Relaxed surfaces of S2ScAlTe (P-3m1)

Miller indices refer to the conventional cell with roughly a = 3.8 Å, c = 18.5 Å. A slab's termination, or an adsorbate's site, needn't be the most stable one. Unless it was free, the lattice is the bulk crystal's, which may come from another functional.

A (0001) slab (2 Al, 4 S, 2 Sc and 2 Te atoms), relaxed in r2SCAN+rVV10:
10
Lattice="3.8763 0 0 -1.9382 3.357 0 0 0 30.4376" pbc="T T F"
S 0 2.238 7.232
Sc 0 0 8.362
S 1.938 1.119 9.921
Al 1.938 1.119 12.084
Te 0 2.238 13.415
Te 1.938 1.119 17.023
Al 0 2.238 18.353
S 0 2.238 20.517
Sc 0 0 22.076
S 1.938 1.119 23.206

A (0001) slab (4 Al, 8 S, 4 Sc and 4 Te atoms), relaxed in r2SCAN+rVV10 with the first 10 atoms held:
20
Lattice="3.8763 0 0 -1.9382 3.357 0 0 0 48.8891" pbc="T T F"
Te 1.938 1.119 16.899
Al 0 2.238 18.206
S 0 2.238 20.355
Sc 0 0 21.882
S 1.938 1.119 22.988
S 0 2.238 25.901
Sc 0 0 27.007
S 1.938 1.119 28.534
Al 1.938 1.119 30.683
Te 0 2.238 31.991
S 0 2.238 7.063
Sc 0 0 8.192
S 1.938 1.119 9.753
Al 1.938 1.119 11.917
Te 0 2.238 13.248
Te 1.938 1.119 35.641
Al 0 2.238 36.972
S 0 2.238 39.136
Sc 0 0 40.697
S 1.938 1.119 41.826

A (0001) slab (4 Al, 8 S, 4 Sc and 4 Te atoms), relaxed in r2SCAN+rVV10 with the first 10 atoms held:
20
Lattice="3.8763 0 0 -1.9382 3.357 0 0 0 48.4435" pbc="T T F"
S 0 2.238 16.453
Sc 0 0 17.559
S 1.938 1.119 19.085
Al 1.938 1.119 21.235
Te 0 2.238 22.542
Te 1.938 1.119 25.901
Al 0 2.238 27.209
S 0 2.238 29.358
Sc 0 0 30.885
S 1.938 1.119 31.991
Te 1.938 1.119 7.153
Al 0 2.238 8.482
S 0 2.238 10.646
Sc 0 0 12.205
S 1.938 1.119 13.335
S 0 2.238 35.109
Sc 0 0 36.239
S 1.938 1.119 37.797
Al 1.938 1.119 39.961
Te 0 2.238 41.291
